Relaxed structures: F-43m GaP(110) on I4/mmm RbAgO(110)

4 cells of GaP(110) on 2 of RbAgO(110), with [1-10] along [1-1-1]; the film is strained by +1.0% and −4.0% in the plane and +1.1% along its normal. The learned potential PET-MAD placed the film on the substrate, for up to three pairs of terminations. DFT then relaxed up to 6 Å on each side of the interface, with the rest of the substrate held and the rest of the film rigid, and the same atoms of each slab alone.

The interface (24 Ag, 40 Ga, 24 O, 40 P and 24 Rb atoms), relaxed in r2SCAN+rVV10:
152
Lattice="-2.8728 7.0481 0 -8.6185 -7.0481 0 0 0 53.76" pbc="T T F"
Rb -8.615 -4.753 7.134
Rb -5.739 -2.295 7.135
Rb -5.742 2.295 7.134
Rb -2.866 4.753 7.135
Ag -8.615 0 7.441
Ag -2.87 0 7.441
O -8.611 -2.053 7.463
O -2.865 -2.053 7.463
O -8.617 2.053 7.467
O -2.871 2.053 7.467
Ag -8.613 -2.065 9.509
Ag -2.868 -2.065 9.509
Ag -8.617 2.071 9.511
Ag -2.871 2.071 9.511
O -8.618 -2.046 11.557
O -2.873 -2.046 11.557
Ag -8.618 0 11.567
Ag -2.873 0 11.567
O -8.618 2.046 11.557
O -2.873 2.046 11.557
Rb -8.618 -4.84 11.72
Rb -5.746 -2.209 11.72
Rb -5.746 2.209 11.72
Rb -2.873 4.84 11.72
Rb -8.618 -2.209 14.351
Rb -2.873 -2.209 14.351
Rb -8.618 2.209 14.351
Rb -2.873 2.209 14.351
O -8.618 -5.002 14.514
O -5.746 -2.046 14.514
Ag -5.746 0 14.504
Ag 0 0 14.504
O -5.746 2.046 14.514
O -2.873 5.002 14.514
Ag -8.618 -4.993 16.559
Ag -5.746 -2.055 16.559
Ag -5.746 2.055 16.559
Ag -2.873 4.993 16.559
O -8.618 -5.002 18.605
O -5.746 -2.046 18.605
Ag -5.746 0 18.615
Ag 0 0 18.615
O -5.746 2.046 18.605
O -2.873 5.002 18.605
Rb -8.618 -2.209 18.768
Rb -2.873 -2.209 18.768
Rb -8.618 2.209 18.768
Rb -2.873 2.209 18.768
Rb -8.618 -4.84 21.399
Rb -5.746 -2.209 21.399
Rb -5.746 2.209 21.399
Rb -2.873 4.84 21.399
O -2.876 -2.043 21.531
Ag -2.875 0.002 21.534
O -8.614 -2.04 21.606
Ag -8.62 0.001 21.584
O -8.63 2.042 21.635
O -2.869 2.048 21.569
Ag -2.814 -2.054 23.582
Ag -2.863 2.016 23.622
Ag -8.553 -1.993 23.66
Ag -8.66 1.972 23.69
Rb -5.733 2.158 25.528
O -2.762 -2.112 25.615
O -8.483 -2.042 25.699
Ag -2.825 -0.059 25.697
O -8.646 1.98 25.741
O -2.884 1.991 25.67
Rb -8.672 -4.787 25.773
Ag -8.537 -0.035 25.925
Rb -5.634 -2.381 26.013
Rb -2.836 4.686 26.086
P -7.717 -6.269 28.648
P -4.075 -0.881 28.65
P -9.111 -2.763 28.653
P -5.496 2.628 28.706
Ga -8.675 -0.506 28.895
Ga -7.33 -4.1 29.25
Ga -3.679 1.3 29.209
Ga -5.183 4.824 29.246
Ga -10.168 -3.019 30.742
Ga -5.199 -1.24 30.715
P -7.211 -0.01 30.705
Ga -6.623 2.231 30.744
Ga -8.755 -6.555 30.752
P -5.721 -3.513 30.8
P -2.116 1.778 30.834
P -3.556 5.294 30.821
P -7.53 -6.157 32.731
P -8.97 -2.627 32.736
P -3.966 -0.882 32.717
Ga -8.416 -0.38 32.718
P -5.394 2.638 32.726
Ga -6.993 -3.905 32.756
Ga -3.41 1.367 32.761
Ga -4.85 4.893 32.758
Ga -8.782 -6.554 34.683
P -5.732 -3.513 34.682
Ga -10.219 -3.03 34.683
Ga -5.191 -1.268 34.683
P -7.169 0.011 34.682
P -2.141 1.773 34.682
Ga -6.628 2.256 34.683
P -3.578 5.297 34.682
P -7.528 -6.156 36.625
Ga -6.987 -3.911 36.625
P -8.964 -2.632 36.625
P -3.937 -0.87 36.625
Ga -8.423 -0.387 36.625
Ga -3.396 1.375 36.625
P -5.373 2.655 36.625
Ga -4.832 4.899 36.625
Ga -8.782 -6.554 38.568
P -5.732 -3.513 38.567
Ga -10.219 -3.03 38.568
Ga -5.191 -1.268 38.568
P -7.169 0.011 38.567
P -2.141 1.773 38.567
Ga -6.628 2.256 38.568
P -3.578 5.297 38.567
P -7.528 -6.156 40.51
Ga -6.987 -3.911 40.51
P -8.964 -2.632 40.51
P -3.937 -0.87 40.51
Ga -8.423 -0.387 40.51
Ga -3.396 1.375 40.51
P -5.373 2.655 40.51
Ga -4.832 4.899 40.51
Ga -8.797 -6.559 42.424
Ga -10.234 -3.035 42.424
Ga -5.206 -1.273 42.424
Ga -6.643 2.251 42.424
P -5.753 -3.522 42.467
P -7.19 0.002 42.467
P -2.162 1.764 42.467
P -3.599 5.288 42.467
P -8.963 -2.646 44.367
P -3.936 -0.884 44.367
P -10.4 0.878 44.367
P -5.372 2.64 44.367
Ga -6.978 -3.924 44.468
Ga -8.415 -0.4 44.468
Ga -3.387 1.362 44.468
Ga -4.824 4.886 44.468
Ga -5.548 -1.408 45.942
Ga -0.521 0.354 45.942
Ga -6.985 2.116 45.942
Ga -1.957 3.878 45.942
P -5.888 -3.591 46.555
P -7.325 -0.067 46.555
P -2.297 1.696 46.555
P -3.734 5.22 46.555

The strained slab of F-43m GaP(110) alone (40 Ga and 40 P atoms), relaxed in r2SCAN+rVV10:
80
Lattice="-2.8728 7.0481 0 -8.6185 -7.0481 0 0 0 32" pbc="T T F"
P -7.662 -6.218 7.026
P -9.097 -2.694 7.027
P -4.07 -0.932 7.027
P -5.507 2.591 7.026
Ga -7.322 -4.038 7.649
Ga -8.759 -0.514 7.649
Ga -3.731 1.248 7.649
Ga -5.168 4.772 7.649
Ga -8.747 -6.543 9.114
Ga -10.184 -3.019 9.114
Ga -5.156 -1.257 9.114
Ga -6.593 2.267 9.114
P -5.707 -3.507 9.216
P -7.143 0.017 9.216
P -2.115 1.779 9.216
P -3.552 5.303 9.216
P -7.527 -6.151 11.119
P -8.964 -2.627 11.119
P -3.936 -0.865 11.119
P -5.373 2.659 11.119
Ga -6.978 -3.9 11.164
Ga -8.415 -0.376 11.164
Ga -3.387 1.386 11.164
Ga -4.824 4.91 11.164
Ga -8.759 -6.541 13.086
P -5.709 -3.5 13.086
Ga -10.195 -3.017 13.086
Ga -5.168 -1.255 13.086
P -7.145 0.024 13.086
P -2.118 1.786 13.086
Ga -6.604 2.269 13.086
P -3.554 5.31 13.086
Ga -6.963 -3.898 15.028
P -8.941 -2.619 15.028
P -3.913 -0.857 15.028
Ga -8.4 -0.374 15.028
P -10.377 0.905 15.028
Ga -3.372 1.388 15.028
P -5.35 2.667 15.028
Ga -4.809 4.912 15.028
Ga -8.759 -6.541 16.971
P -5.709 -3.5 16.97
Ga -10.195 -3.017 16.971
Ga -5.168 -1.255 16.971
P -7.145 0.024 16.97
P -2.118 1.786 16.97
Ga -6.604 2.269 16.971
P -3.554 5.31 16.97
Ga -6.963 -3.898 18.913
P -8.941 -2.619 18.913
P -3.913 -0.857 18.913
Ga -8.4 -0.374 18.913
P -10.377 0.905 18.913
Ga -3.372 1.388 18.913
P -5.35 2.667 18.913
Ga -4.809 4.912 18.913
Ga -8.774 -6.546 20.827
Ga -10.21 -3.022 20.827
Ga -5.183 -1.26 20.827
Ga -6.619 2.264 20.827
P -5.73 -3.509 20.87
P -7.166 0.015 20.87
P -2.139 1.777 20.87
P -3.575 5.301 20.87
P -8.94 -2.633 22.77
P -3.913 -0.871 22.77
P -10.376 0.891 22.77
P -5.349 2.653 22.77
Ga -6.955 -3.911 22.871
Ga -8.391 -0.387 22.871
Ga -3.364 1.375 22.871
Ga -4.8 4.899 22.871
Ga -5.525 -1.395 24.345
Ga -0.497 0.367 24.345
Ga -6.961 2.129 24.345
Ga -1.934 3.891 24.345
P -5.865 -3.578 24.958
P -7.301 -0.054 24.958
P -2.274 1.709 24.958
P -3.71 5.233 24.958
